Relaxed structures: Fm-3m Al(110) on Pmn21 Cu3AsS4(010)

8 cells of Al(110) on 2 of Cu3AsS4(010), with [1-12] along [101]; the film is strained by +2.3% and −2.2% in the plane and +0.5% along its normal. The learned potential PET-MAD placed the film on the substrate, for up to three pairs of terminations. DFT then relaxed up to 6 Å on each side of the interface, with the rest of the substrate held and the rest of the film rigid, and the same atoms of each slab alone.

The interface (Al72As16Cu48S64), relaxed in r2SCAN+rVV10:
200
Lattice="6.1074 7.3351 0 -6.1074 7.3351 0 0 0 50.4" pbc="T T F"
S 0.669 1.859 6.71
S 0.67 5.47 6.712
S 0.669 9.194 6.71
S 0.67 12.805 6.712
Cu -3.381 5.554 7.428
Cu 2.726 5.554 7.428
Cu -3.382 9.107 7.427
Cu 2.725 9.107 7.427
S -2.282 3.664 7.686
S -2.282 10.999 7.686
As -0.029 3.664 7.793
As -0.029 10.999 7.793
Cu -6.029 7.332 7.92
Cu 0.078 7.332 7.92
S -2.226 7.331 8.026
S 3.882 7.331 8.026
S 0.753 3.672 9.913
Cu 3.032 3.666 9.861
S 0.753 11.007 9.913
Cu 3.032 11.001 9.861
S -5.309 7.334 10.091
As -3.065 7.333 10.105
S 0.798 7.334 10.091
As 3.042 7.333 10.105
Cu -0.043 1.872 11.03
Cu -0.045 5.469 11.036
Cu -0.043 9.207 11.03
Cu -0.045 12.804 11.036
S -2.304 5.471 11.098
S 3.804 5.471 11.098
S -2.3 9.195 11.098
S 3.807 9.195 11.098
S 0.753 1.839 13.162
Cu -3.098 5.515 13.222
S 0.753 5.497 13.162
Cu 3.01 5.515 13.222
Cu -3.098 9.156 13.222
S 0.753 9.174 13.162
Cu 3.01 9.156 13.222
S 0.753 12.832 13.162
S -2.236 3.668 14.205
As 0.002 3.668 14.232
S -2.236 11.003 14.205
As 0.002 11.003 14.232
S -2.275 7.335 14.314
Cu -0.006 7.335 14.307
S 3.832 7.335 14.314
Cu 6.101 7.335 14.307
S 0.779 3.668 16.322
Cu 3.048 3.667 16.329
S 0.779 11.003 16.322
Cu 3.048 11.003 16.329
S -5.29 7.335 16.431
As -3.052 7.335 16.404
S 0.817 7.335 16.431
As 3.055 7.335 16.404
Cu -0.044 1.847 17.414
Cu -0.044 5.488 17.414
Cu -0.044 9.182 17.414
Cu -0.044 12.823 17.414
S -2.3 5.506 17.473
S 3.807 5.506 17.473
S -2.3 9.164 17.473
S 3.807 9.164 17.473
S 0.753 1.839 19.545
S 0.753 5.497 19.545
S 0.753 9.174 19.545
S 0.753 12.832 19.545
Cu -3.098 5.515 19.605
Cu 3.01 5.515 19.605
Cu -3.098 9.156 19.605
Cu 3.01 9.156 19.605
S -2.236 3.668 20.588
As 0.002 3.668 20.615
S -2.236 11.003 20.588
As 0.002 11.003 20.615
S -2.275 7.335 20.696
Cu -0.006 7.335 20.69
S 3.832 7.335 20.696
Cu 6.101 7.335 20.69
S 0.779 3.668 22.705
Cu 3.048 3.667 22.712
S 0.779 11.003 22.705
Cu 3.048 11.003 22.712
S -5.29 7.335 22.814
As -3.052 7.335 22.786
S 0.817 7.335 22.814
As 3.055 7.335 22.786
Cu -0.044 1.847 23.797
Cu -0.044 5.488 23.797
Cu -0.044 9.182 23.797
Cu -0.044 12.823 23.797
S -2.3 5.506 23.856
S 3.807 5.506 23.856
S -2.3 9.164 23.856
S 3.807 9.164 23.856
S 0.728 1.9 25.949
S 0.732 5.414 25.925
S 0.708 9.241 25.881
Cu 2.947 9.213 25.943
Cu -3.139 5.403 25.979
Cu 2.999 5.423 25.985
Cu -3.115 9.262 26.02
S 0.726 12.73 25.969
S 3.912 7.369 26.799
S -2.264 7.309 26.851
Cu 0 7.331 26.938
S -2.242 3.613 26.995
Cu -6.041 7.316 27.038
As 0.082 3.66 27.243
S -2.193 11.018 27.193
As 0.108 10.935 27.261
As 3.177 6.97 28.802
S 1.069 7.683 28.929
As -2.783 7.761 28.945
Cu -2.988 3.94 29.028
S -5.008 7.195 29.117
Cu 3.37 4.528 29.233
Cu 0.796 9.935 29.398
S -1.757 5.791 29.83
Cu 0.489 5.798 30.037
S 1.496 3.758 30.258
Cu 0.659 1.539 30.65
S 4.442 8.845 30.797
S -1.012 9.571 30.838
S 1.946 11.216 30.94
S -1.314 12.798 30.954
Cu 0.944 13.46 31.23
Al -2.696 5.535 31.897
Al 4.3 7.166 32.38
Al 3.388 10.034 32.409
Al 1.419 3.273 32.468
Al 0.618 6.008 32.53
Al -4.054 7.893 32.544
Al -0.976 11.204 32.478
Al -0.138 8.515 32.574
Al -1.014 4.248 33.758
Al 0.531 13.342 33.823
Al -0.221 1.523 33.883
Al 2.808 5.138 33.926
Al 2.11 7.894 33.881
Al -1.805 6.953 33.958
Al -2.588 9.684 33.989
Al 1.202 10.597 33.991
Al 4.383 6.961 35.248
Al -3.336 5.104 35.265
Al 0.511 6.049 35.322
Al -4.135 7.84 35.319
Al 3.582 9.727 35.259
Al -1.046 11.566 35.318
Al 1.244 3.308 35.359
Al -0.278 8.783 35.361
Al -1.044 4.205 36.728
Al 2.803 5.139 36.749
Al 2.06 7.88 36.73
Al 0.491 13.359 36.747
Al -0.292 1.45 36.753
Al -1.813 6.952 36.766
Al -2.571 9.712 36.763
Al 1.266 10.617 36.763
Al 1.259 3.281 38.192
Al -3.322 5.115 38.192
Al 0.495 6.032 38.192
Al 4.312 6.949 38.192
Al -4.085 7.866 38.192
Al -0.268 8.783 38.192
Al 3.549 9.699 38.192
Al -1.032 11.533 38.192
Al -0.269 1.444 39.629
Al -1.032 4.195 39.629
Al 2.785 5.112 39.629
Al -1.796 6.946 39.629
Al 2.021 7.863 39.629
Al -2.559 9.696 39.629
Al 1.258 10.613 39.629
Al 0.494 13.364 39.629
Al 1.26 3.277 41.009
Al -3.321 5.111 41.009
Al 0.496 6.028 41.009
Al 4.314 6.945 41.009
Al -4.084 7.861 41.009
Al -0.267 8.778 41.009
Al 3.55 9.695 41.009
Al -1.03 11.529 41.009
Al -0.266 1.44 42.48
Al -1.03 4.191 42.48
Al 2.788 5.108 42.48
Al -1.793 6.942 42.48
Al 2.024 7.859 42.48
Al -2.556 9.692 42.48
Al 1.261 10.609 42.48
Al 0.497 13.36 42.48
Al 1.263 3.274 43.807
Al -3.317 5.108 43.807
Al 0.5 6.024 43.807
Al 4.317 6.941 43.807
Al -4.08 7.858 43.807
Al -0.263 8.775 43.807
Al 3.554 9.692 43.807
Al -1.027 11.526 43.807

The strained slab of Fm-3m Al(110) alone (Al72), relaxed in r2SCAN+rVV10:
72
Lattice="6.1074 7.3351 0 -6.1074 7.3351 0 0 0 25.6" pbc="T T F"
Al 1.254 3.303 7.079
Al -3.327 5.136 7.079
Al 0.49 6.053 7.079
Al 4.308 6.97 7.079
Al -4.09 7.887 7.079
Al -0.273 8.804 7.079
Al 3.544 9.721 7.079
Al -1.037 11.555 7.079
Al -0.273 1.469 8.453
Al -1.037 4.22 8.453
Al 2.78 5.136 8.453
Al -1.8 6.97 8.453
Al 2.017 7.887 8.453
Al -2.564 9.721 8.453
Al 1.253 10.638 8.453
Al 0.49 13.388 8.453
Al 1.253 3.303 9.896
Al -3.328 5.137 9.896
Al 0.489 6.054 9.896
Al 4.306 6.97 9.896
Al -4.091 7.887 9.896
Al -0.274 8.804 9.896
Al 3.543 9.721 9.896
Al -1.037 11.555 9.896
Al -0.275 1.469 11.341
Al -1.038 4.22 11.341
Al 2.779 5.137 11.341
Al -1.802 6.971 11.341
Al 2.015 7.888 11.341
Al -2.565 9.721 11.341
Al 1.252 10.638 11.341
Al 0.489 13.389 11.341
Al 1.252 3.304 12.793
Al -3.329 5.138 12.793
Al 0.488 6.054 12.793
Al 4.306 6.971 12.793
Al -4.092 7.888 12.793
Al -0.275 8.805 12.793
Al 3.542 9.722 12.793
Al -1.038 11.556 12.793
Al -0.276 1.467 14.23
Al -1.039 4.217 14.23
Al 2.778 5.134 14.23
Al -1.803 6.968 14.23
Al 2.014 7.885 14.23
Al -2.566 9.719 14.23
Al 1.251 10.636 14.23
Al 0.488 13.386 14.23
Al 1.253 3.299 15.61
Al -3.327 5.133 15.61
Al 0.49 6.05 15.61
Al 4.307 6.967 15.61
Al -4.091 7.884 15.61
Al -0.274 8.801 15.61
Al 3.543 9.718 15.61
Al -1.037 11.551 15.61
Al -0.273 1.463 17.081
Al -1.036 4.213 17.081
Al 2.781 5.13 17.081
Al -1.8 6.964 17.081
Al 2.017 7.881 17.081
Al -2.563 9.715 17.081
Al 1.254 10.632 17.081
Al 0.491 13.382 17.081
Al 1.257 3.296 18.407
Al -3.324 5.13 18.407
Al 0.493 6.047 18.407
Al 4.31 6.964 18.407
Al -4.087 7.881 18.407
Al -0.27 8.798 18.407
Al 3.547 9.715 18.407
Al -1.034 11.548 18.407
